Relaxed structures: C2/c Li3TaO4(001) on Amm2 La4O4Se3(100)

3 cells of Li3TaO4(001) on 4 of La4O4Se3(100), with [100] along [010]; the film is strained by +3.7% and −2.9% in the plane and +0.2% along its normal. The learned potential PET-MAD placed the film on the substrate, for up to three pairs of terminations. DFT then relaxed up to 6 Å on each side of the interface, with the rest of the substrate held and the rest of the film rigid, and the same atoms of each slab alone.

The interface (48 La, 90 Li, 168 O, 36 Se and 30 Ta atoms), relaxed in r2SCAN+rVV10:
372
Lattice="-8.1841 0 0 -4.092 -13.1573 0 0 0 60.48" pbc="T T F"
Se -8.181 -8.927 6.943
Se -4.089 -8.927 6.943
La -10.234 -6.597 7.227
La -6.142 -6.597 7.227
O -8.185 -5.434 7.177
O -4.093 -5.434 7.177
La -10.232 -10.689 8.843
La -6.14 -10.689 8.843
O -8.183 -11.76 9.038
O -4.091 -11.76 9.038
La -8.188 -4.138 9.104
La -4.096 -4.138 9.104
O -6.139 -5.304 9.156
O -2.047 -5.304 9.156
Se -8.185 -8.402 9.747
Se -4.093 -8.402 9.747
Se -6.136 -1.778 9.852
Se -2.045 -1.778 9.852
La -8.185 -12.825 11.065
La -4.093 -12.825 11.065
O -10.231 -11.56 11.131
O -6.139 -11.56 11.131
La -6.139 -6.443 11.246
La -2.046 -6.443 11.246
O -8.187 -5.097 11.221
O -4.095 -5.097 11.221
Se -8.184 -8.444 12.379
Se -4.092 -8.444 12.379
Se -6.138 -1.865 12.379
Se -2.046 -1.865 12.379
O -8.184 -11.976 13.323
O -4.092 -11.976 13.323
O -6.138 -5.397 13.323
O -2.046 -5.397 13.323
La -10.23 -10.715 13.384
La -6.138 -10.715 13.384
La -8.184 -4.137 13.384
La -4.092 -4.137 13.384
O -10.23 -12.015 15.403
O -6.138 -12.015 15.403
Se -8.184 -9.078 15.403
Se -4.092 -9.078 15.403
La -6.138 -6.579 15.403
La -2.046 -6.579 15.403
O -8.184 -5.436 15.403
O -4.092 -5.436 15.403
Se -6.138 -2.5 15.403
Se -2.046 -2.5 15.403
La -4.092 0 15.403
La 0 0 15.403
La -10.23 -10.715 17.422
La -6.138 -10.715 17.422
La -8.184 -4.137 17.422
La -4.092 -4.137 17.422
O -8.184 -11.976 17.483
O -4.092 -11.976 17.483
O -6.138 -5.397 17.483
O -2.046 -5.397 17.483
Se -8.184 -8.444 18.427
Se -4.092 -8.444 18.427
Se -6.138 -1.865 18.427
Se -2.046 -1.865 18.427
La -8.184 -12.917 19.67
La -4.092 -12.917 19.67
O -10.23 -11.626 19.67
O -6.138 -11.626 19.67
La -6.138 -6.339 19.67
La -2.046 -6.339 19.67
O -8.184 -5.048 19.67
O -4.092 -5.048 19.67
Se -8.184 -8.444 20.914
Se -4.092 -8.444 20.914
Se -6.138 -1.865 20.914
Se -2.046 -1.865 20.914
O -8.184 -11.976 21.857
O -4.092 -11.976 21.857
La -10.23 -10.715 21.918
La -6.138 -10.715 21.918
O -6.138 -5.397 21.857
O -2.046 -5.397 21.857
La -8.184 -4.137 21.918
La -4.092 -4.137 21.918
O -10.23 -12.015 23.937
O -6.138 -12.015 23.937
Se -8.184 -9.078 23.937
Se -4.092 -9.078 23.937
La -6.138 -6.579 23.937
La -2.046 -6.579 23.937
O -8.184 -5.436 23.937
O -4.092 -5.436 23.937
Se -6.138 -2.5 23.937
Se -2.046 -2.5 23.937
La -4.092 0 23.937
La 0 0 23.937
O -8.184 -11.976 26.018
O -4.092 -11.976 26.018
La -10.23 -10.715 25.956
La -6.138 -10.715 25.956
O -6.138 -5.397 26.018
O -2.046 -5.397 26.018
La -8.184 -4.137 25.956
La -4.092 -4.137 25.956
Se -6.139 -1.792 26.795
Se -2.047 -1.816 26.767
Se -8.183 -8.524 27.081
Se -4.092 -8.526 27.09
La -8.191 -12.968 28.174
La -4.083 -12.968 28.176
O -6.137 -11.657 28.191
O -10.229 -11.637 28.198
O -8.176 -4.996 28.189
O -4.098 -4.997 28.192
La -6.137 -6.268 28.286
La -2.045 -6.263 28.293
Se -2.048 -1.865 29.218
Se -6.137 -1.851 29.297
Se -8.186 -8.37 29.57
Se -4.085 -8.366 29.579
La -10.23 -10.744 30.34
La -6.132 -10.739 30.341
O -6.139 -5.143 30.294
O -2.042 -5.127 30.269
O -8.198 -11.935 30.415
O -4.071 -11.932 30.415
La -8.17 -4.034 30.393
La -4.103 -4.04 30.404
Se -2.035 -2.266 32.102
Se -6.107 -2.071 32.064
O -6.136 -11.75 32.408
O -10.221 -11.633 32.551
La -8.063 -12.976 32.661
La -4.199 -12.983 32.691
Li -6.464 -3.238 34.15
Li -6.16 -10.958 34.33
O -4.276 -6.928 34.343
O -8.278 -11.216 34.421
O -3.996 -11.186 34.403
O -7.982 -6.946 34.401
Ta -10.225 -11.315 34.521
Li -2.231 -6.79 34.548
Li -8.16 -9.079 34.625
Li -4.152 -9.149 34.553
O -10.225 -9.239 34.717
O -6.138 -9.006 34.662
Li -8.312 -5.013 34.718
Li -4.067 -4.847 34.735
O -2.061 -4.731 34.71
O -8.269 -2.788 34.682
Ta -2.032 -2.848 34.661
O -3.952 -2.743 34.707
O -1.968 -0.556 34.661
Ta -6.121 -7.125 34.792
O -6.139 -4.968 34.794
O -6.189 -0.071 34.774
Li -4.968 -1.362 35.299
Li -7.468 -1.286 35.444
Li -4.173 -11.306 36.495
Ta -2.175 -0.227 36.542
O -6.167 -11.498 36.581
Li -8.133 -11.2 36.572
O -10.228 -11.133 36.568
O -10.266 -7.119 36.636
O -6.191 -2.72 36.607
O -2.035 -2.394 36.613
Li -6.029 -9.445 36.674
O -4.059 -9.161 36.736
Ta -10.377 -9.013 36.68
Li -8.257 -6.929 36.731
O -6.127 -6.869 36.662
Li -1.959 -5.114 36.71
Ta -6.262 -4.581 36.709
O -4.049 -0.428 36.73
O -8.268 -9.15 36.812
O -8.127 -4.869 36.812
O -4.192 -4.829 36.845
Li -3.979 -2.661 36.774
O -8.278 -0.352 36.831
Li -10.018 -13.057 36.859
Li -4.097 -6.964 36.883
Li -8.373 -2.831 36.938
O -1.98 -0.388 38.624
Li -10.269 -11.255 38.713
O -10.164 -9.182 38.663
O -6.193 -9.197 38.721
Li -6.154 -6.947 38.695
O -6.057 -4.818 38.678
O -2.101 -4.83 38.73
Li -2.075 -2.445 38.681
Li -4.167 -0.56 38.741
O -6.211 -0.349 38.725
O -4.099 -11.486 38.85
Li -6.118 -11.324 38.772
Li -4.241 -9.423 38.771
Ta -8.05 -9.035 38.805
O -8.176 -7.142 38.844
Li -8.311 -5.059 38.803
Ta -3.955 -4.636 38.83
O -4.074 -2.747 38.82
Li -6.085 -2.387 38.782
Ta -8.098 -0.21 38.807
O -8.181 -11.178 38.863
Li -10.183 -6.921 38.85
O -4.077 -6.805 38.873
O -8.175 -2.406 38.867
O -8.213 -9.34 40.749
O -4.121 -4.954 40.749
O -8.213 -0.569 40.749
Ta -8.322 -11.513 40.802
Li -3.971 -11.141 40.838
Li -10.293 -9.246 40.781
O -4.121 -9.017 40.781
Ta -4.23 -7.127 40.802
Li -8.063 -6.755 40.838
Li -6.2 -4.86 40.781
O -8.213 -4.632 40.781
Ta -8.322 -2.741 40.802
Li -3.971 -2.369 40.838
Li -2.109 -0.474 40.781
O -4.121 -0.246 40.781
O -10.185 -11.351 40.886
O -6.23 -11.333 40.945
O -6.093 -6.965 40.886
O -10.322 -6.947 40.945
O -6.23 -2.561 40.945
O -2 -2.58 40.886
Li -6.136 -9.206 40.96
Li -2.044 -4.82 40.96
Li -6.136 -0.434 40.96
O -8.109 -11.335 42.792
Li -8.201 -9.212 42.775
O -4.017 -6.949 42.792
Li -4.109 -4.826 42.775
O -8.109 -2.564 42.792
Li -8.201 -0.44 42.775
Ta -6.015 -11.515 42.934
O -4.155 -11.326 42.853
Li -10.363 -11.146 42.896
Ta -10.107 -7.129 42.934
O -8.247 -6.941 42.853
Li -6.271 -6.76 42.896
Ta -6.015 -2.743 42.934
O -4.155 -2.555 42.853
Li -2.179 -2.374 42.896
O -6.129 -9.334 42.989
Li -4.046 -9.249 42.955
O -10.232 -9.017 42.954
Li -8.138 -4.863 42.955
O -2.037 -4.948 42.989
O -6.14 -4.631 42.954
O -6.129 -0.562 42.989
Li -4.046 -0.478 42.955
O -2.048 -0.245 42.954
O -10.245 -11.508 44.907
Li -8.248 -11.274 44.9
O -6.167 -11.19 44.87
Ta -6.28 -9.009 44.925
O -6.153 -7.122 44.907
Li -4.156 -6.888 44.9
O -10.259 -6.804 44.87
Ta -2.188 -4.623 44.925
O -2.061 -2.736 44.907
Li -8.248 -2.502 44.9
O -6.167 -2.418 44.87
Ta -6.28 -0.238 44.925
Li -10.11 -9.379 44.963
O -8.139 -9.199 45.005
Li -6.018 -4.993 44.963
O -4.047 -4.813 45.005
Li -1.926 -0.607 44.963
O -8.139 -0.427 45.005
Li -4.088 -11.307 45.083
O -4.188 -9.191 45.068
Li -8.18 -6.921 45.083
O -8.28 -4.806 45.068
Li -4.088 -2.535 45.083
O -4.188 -0.42 45.068
Li -6.16 -11.319 46.897
O -6.065 -9.191 46.916
Li -10.252 -6.933 46.897
O -1.973 -4.805 46.916
Li -6.16 -2.547 46.897
O -6.065 -0.42 46.916
Li -8.318 -9.378 47.02
O -10.297 -9.172 46.971
Li -4.226 -4.992 47.02
O -6.205 -4.787 46.971
Li -8.318 -0.606 47.02
O -2.112 -0.401 46.971
O -8.174 -11.507 47.08
Li -10.181 -11.272 47.08
O -4.08 -11.19 47.11
Ta -3.976 -9.01 47.055
O -4.082 -7.122 47.08
Li -6.089 -6.886 47.08
O -8.172 -6.804 47.11
Ta -8.068 -4.624 47.055
O -8.174 -2.736 47.08
Li -1.997 -2.5 47.08
O -4.08 -2.418 47.11
Ta -3.975 -0.238 47.055
Ta -4.223 -11.514 49.048
Li -6.202 -9.265 49
O -4.128 -9.333 48.987
O -8.206 -9.016 49.023
Ta -8.315 -7.128 49.048
O -8.22 -4.947 48.987
Li -2.111 -4.88 49
O -4.114 -4.63 49.023
Ta -4.223 -2.743 49.048
O -4.128 -0.561 48.987
Li -6.202 -0.494 49
O -8.206 -0.244 49.023
O -6.088 -11.32 49.131
Li -8.081 -11.15 49.087
O -10.18 -6.934 49.131
Li -3.989 -6.764 49.087
O -6.088 -2.548 49.131
Li -8.081 -2.378 49.087
O -10.328 -11.32 49.188
Li -10.227 -9.223 49.169
O -6.236 -6.934 49.188
Li -6.136 -4.837 49.169
O -2.144 -2.549 49.188
Li -2.043 -0.451 49.169
O -4.008 -11.34 51.03
Li -4.107 -9.236 50.971
O -8.1 -6.954 51.03
Li -8.199 -4.85 50.971
O -4.008 -2.568 51.03
Li -4.107 -0.464 50.971
O -8.255 -11.287 51.081
Li -8.134 -9.256 51.141
O -4.163 -6.902 51.081
Li -4.042 -4.87 51.141
O -8.255 -2.516 51.081
Li -8.134 -0.484 51.141
Ta -10.114 -11.542 51.212
Li -6.268 -11.086 51.154
O -10.27 -9.267 51.205
O -6.102 -9.035 51.242
Ta -6.022 -7.156 51.212
Li -2.176 -6.7 51.154
O -6.177 -4.881 51.205
O -2.01 -4.649 51.242
Ta -1.93 -2.77 51.212
Li -6.268 -2.315 51.154
O -2.086 -0.495 51.205
O -6.102 -0.264 51.242
O -6.2 -11.429 53.147
O -10.232 -11.199 53.085
Ta -10.299 -8.929 53.078
O -10.292 -7.044 53.147
O -6.14 -6.813 53.085
Ta -6.207 -4.543 53.078
O -6.2 -2.658 53.147
O -2.048 -2.427 53.085
Ta -2.115 -0.157 53.078
Li -4.057 -11.365 53.346
Li -5.861 -9.418 53.29
Li -8.149 -6.98 53.346
Li -1.768 -5.033 53.29
Li -4.057 -2.594 53.346
Li -5.861 -0.647 53.29
Li -8.174 -11.067 53.351
Li -4.082 -6.681 53.351
Li -8.174 -2.295 53.351
O -8.473 -9.137 53.541
O -4.381 -4.752 53.541
O -0.289 -0.366 53.541
O -3.908 -9.277 53.575
O -8 -4.891 53.575
O -3.908 -0.505 53.575

The strained slab of C2/c Li3TaO4(001) alone (90 Li, 120 O and 30 Ta atoms), relaxed in r2SCAN+rVV10:
240
Lattice="-8.1841 0 0 -4.092 -13.1573 0 0 0 33.6" pbc="T T F"
O -3.825 -11.388 7.206
O -8.375 -11.278 7.16
O -7.916 -7.002 7.202
O -4.282 -6.892 7.16
O -3.826 -2.616 7.209
O -8.374 -2.505 7.16
Li -6.416 -11.107 7.426
Li -4.115 -9.446 7.362
Li -8.224 -9.176 7.362
Li -2.324 -6.721 7.425
Li -8.206 -5.061 7.359
Li -4.132 -4.791 7.367
Li -6.416 -2.335 7.426
Li -4.115 -0.674 7.362
Li -8.224 -0.405 7.365
Ta -10.177 -11.593 7.649
O -10.234 -9.355 7.639
O -6.098 -9.094 7.572
Ta -6.085 -7.208 7.649
O -6.142 -4.969 7.639
O -2.005 -4.708 7.572
Ta -1.992 -2.821 7.649
O -2.05 -0.583 7.639
O -6.098 -0.322 7.572
O -6.187 -11.503 9.481
O -10.205 -11.277 9.52
Ta -10.357 -8.994 9.512
O -10.278 -7.117 9.48
O -6.114 -6.892 9.52
Ta -6.266 -4.609 9.512
O -6.187 -2.732 9.481
O -2.02 -2.506 9.52
Ta -2.173 -0.223 9.512
Li -4.152 -11.29 9.571
Li -6.025 -9.444 9.571
O -4.032 -9.249 9.638
Li -8.244 -6.904 9.574
Li -1.932 -5.059 9.571
O -8.124 -4.864 9.639
Li -4.153 -2.52 9.566
Li -6.024 -0.673 9.571
O -4.032 -0.478 9.638
O -8.283 -9.202 9.699
O -4.191 -4.817 9.699
O -8.283 -0.431 9.699
Li -8.185 -11.304 9.759
Li -4.094 -6.919 9.758
Li -8.185 -2.532 9.759
O -10.15 -9.211 11.532
O -6.058 -4.826 11.533
O -1.966 -0.44 11.533
Li -10.244 -11.319 11.557
Li -4.204 -9.396 11.64
O -6.201 -9.213 11.601
Li -6.152 -6.933 11.557
Li -8.296 -5.011 11.64
O -2.11 -4.827 11.601
Li -2.06 -2.548 11.557
Li -4.204 -0.627 11.64
O -6.201 -0.441 11.601
O -4.085 -11.523 11.701
Li -6.089 -11.281 11.736
O -8.165 -11.206 11.741
Ta -8.066 -9.023 11.683
O -8.177 -7.137 11.701
Li -10.182 -6.896 11.736
O -4.073 -6.821 11.741
Ta -3.974 -4.638 11.683
O -4.085 -2.751 11.701
Li -6.09 -2.51 11.735
O -8.165 -2.435 11.741
Ta -8.066 -0.252 11.683
O -8.211 -9.355 13.62
O -4.119 -4.969 13.62
O -8.211 -0.583 13.62
Ta -8.32 -11.527 13.674
Li -3.97 -11.156 13.71
Li -10.291 -9.261 13.652
O -4.12 -9.032 13.652
Ta -4.228 -7.142 13.674
Li -8.062 -6.77 13.71
Li -6.199 -4.875 13.652
O -8.212 -4.646 13.652
Ta -8.32 -2.756 13.674
Li -3.97 -2.384 13.71
Li -2.107 -0.489 13.652
O -4.12 -0.26 13.652
O -10.183 -11.366 13.757
O -6.228 -11.348 13.816
Li -6.135 -9.22 13.831
O -10.32 -6.962 13.816
O -6.091 -6.98 13.757
Li -2.042 -4.834 13.831
O -6.228 -2.576 13.816
O -1.999 -2.594 13.757
Li -6.135 -0.449 13.831
Li -8.2 -9.226 15.646
Li -4.108 -4.841 15.646
Li -8.2 -0.455 15.646
O -8.107 -11.35 15.664
O -4.154 -11.341 15.725
O -8.246 -6.955 15.725
O -4.015 -6.964 15.664
O -8.107 -2.578 15.664
O -4.154 -2.57 15.725
Ta -6.013 -11.529 15.805
Li -10.361 -11.16 15.767
Li -4.045 -9.264 15.826
O -10.23 -9.031 15.825
Ta -10.105 -7.144 15.805
Li -6.269 -6.774 15.767
Li -8.136 -4.878 15.826
O -6.138 -4.646 15.825
Ta -6.013 -2.758 15.805
Li -2.177 -2.389 15.767
Li -4.045 -0.492 15.826
O -2.046 -0.26 15.825
O -6.127 -9.348 15.86
O -2.035 -4.963 15.86
O -6.127 -0.577 15.86
O -6.166 -11.204 17.741
O -10.258 -6.819 17.741
O -6.166 -2.433 17.741
O -10.244 -11.522 17.778
Li -8.247 -11.289 17.771
Li -10.108 -9.394 17.835
Ta -6.279 -9.024 17.796
O -6.152 -7.136 17.778
Li -4.155 -6.903 17.771
Li -6.016 -5.008 17.835
Ta -2.187 -4.638 17.796
O -2.06 -2.751 17.778
Li -8.247 -2.517 17.771
Li -1.924 -0.622 17.835
Ta -6.279 -0.252 17.796
O -8.137 -9.213 17.877
O -4.186 -9.206 17.94
O -8.278 -4.821 17.94
O -4.045 -4.828 17.877
O -8.137 -0.442 17.877
O -4.186 -0.435 17.94
Li -4.087 -11.322 17.955
Li -8.179 -6.936 17.955
Li -4.087 -2.55 17.955
Li -6.158 -11.333 19.769
O -10.295 -9.187 19.843
O -6.064 -9.206 19.787
Li -10.25 -6.948 19.769
O -6.203 -4.801 19.843
O -1.972 -4.82 19.787
Li -6.158 -2.562 19.769
O -6.064 -0.434 19.787
O -2.111 -0.415 19.843
Li -8.317 -9.393 19.891
Ta -3.974 -9.025 19.927
Li -4.225 -5.007 19.891
Ta -8.066 -4.639 19.927
Li -8.317 -0.621 19.891
Ta -3.974 -0.253 19.927
O -8.173 -11.522 19.951
Li -10.18 -11.286 19.951
O -4.078 -11.204 19.982
O -4.081 -7.136 19.951
Li -6.088 -6.901 19.951
O -8.17 -6.819 19.982
O -8.173 -2.751 19.951
Li -1.996 -2.515 19.951
O -4.078 -2.433 19.982
Ta -4.221 -11.529 21.919
Li -6.201 -9.28 21.871
O -4.127 -9.348 21.858
O -8.205 -9.031 21.895
Ta -8.313 -7.143 21.919
O -8.219 -4.962 21.858
Li -2.109 -4.894 21.871
O -4.113 -4.645 21.895
Ta -4.221 -2.757 21.919
O -4.127 -0.576 21.858
Li -6.201 -0.509 21.871
O -8.205 -0.259 21.895
O -6.087 -11.335 22.003
Li -8.079 -11.164 21.958
Li -10.226 -9.238 22.04
O -10.178 -6.949 22.003
Li -3.987 -6.779 21.958
Li -6.134 -4.852 22.04
O -6.087 -2.563 22.003
Li -8.079 -2.393 21.958
Li -2.042 -0.466 22.04
O -10.326 -11.335 22.059
O -6.234 -6.949 22.059
O -2.142 -2.563 22.059
Li -4.105 -9.25 23.843
Li -8.197 -4.864 23.843
Li -4.105 -0.479 23.843
O -4.006 -11.354 23.901
O -8.098 -6.968 23.901
O -4.006 -2.583 23.901
O -8.253 -11.302 23.953
Li -6.267 -11.101 24.025
Li -8.132 -9.271 24.012
O -4.161 -6.916 23.953
Li -2.175 -6.715 24.025
Li -4.04 -4.885 24.012
O -8.253 -2.53 23.953
Li -6.267 -2.329 24.025
Li -8.132 -0.499 24.012
Ta -10.113 -11.556 24.083
O -10.268 -9.281 24.076
O -6.101 -9.05 24.113
Ta -6.021 -7.171 24.083
O -6.176 -4.896 24.076
O -2.009 -4.664 24.113
Ta -1.929 -2.785 24.083
O -2.084 -0.51 24.076
O -6.101 -0.278 24.113
Ta -10.297 -8.943 25.949
Ta -6.205 -4.558 25.949
Ta -2.113 -0.172 25.949
O -6.198 -11.444 26.019
O -10.23 -11.214 25.956
O -10.29 -7.058 26.019
O -6.138 -6.828 25.956
O -6.198 -2.673 26.019
O -2.046 -2.442 25.956
Li -4.056 -11.38 26.218
Li -8.172 -11.082 26.223
Li -5.859 -9.433 26.161
Li -8.148 -6.994 26.218
Li -4.08 -6.696 26.223
Li -1.767 -5.047 26.161
Li -4.056 -2.609 26.218
Li -8.172 -2.31 26.223
Li -5.859 -0.662 26.161
O -3.907 -9.291 26.446
O -8.472 -9.152 26.413
O -7.999 -4.906 26.446
O -4.38 -4.766 26.413
O -3.907 -0.52 26.446
O -0.287 -0.381 26.413
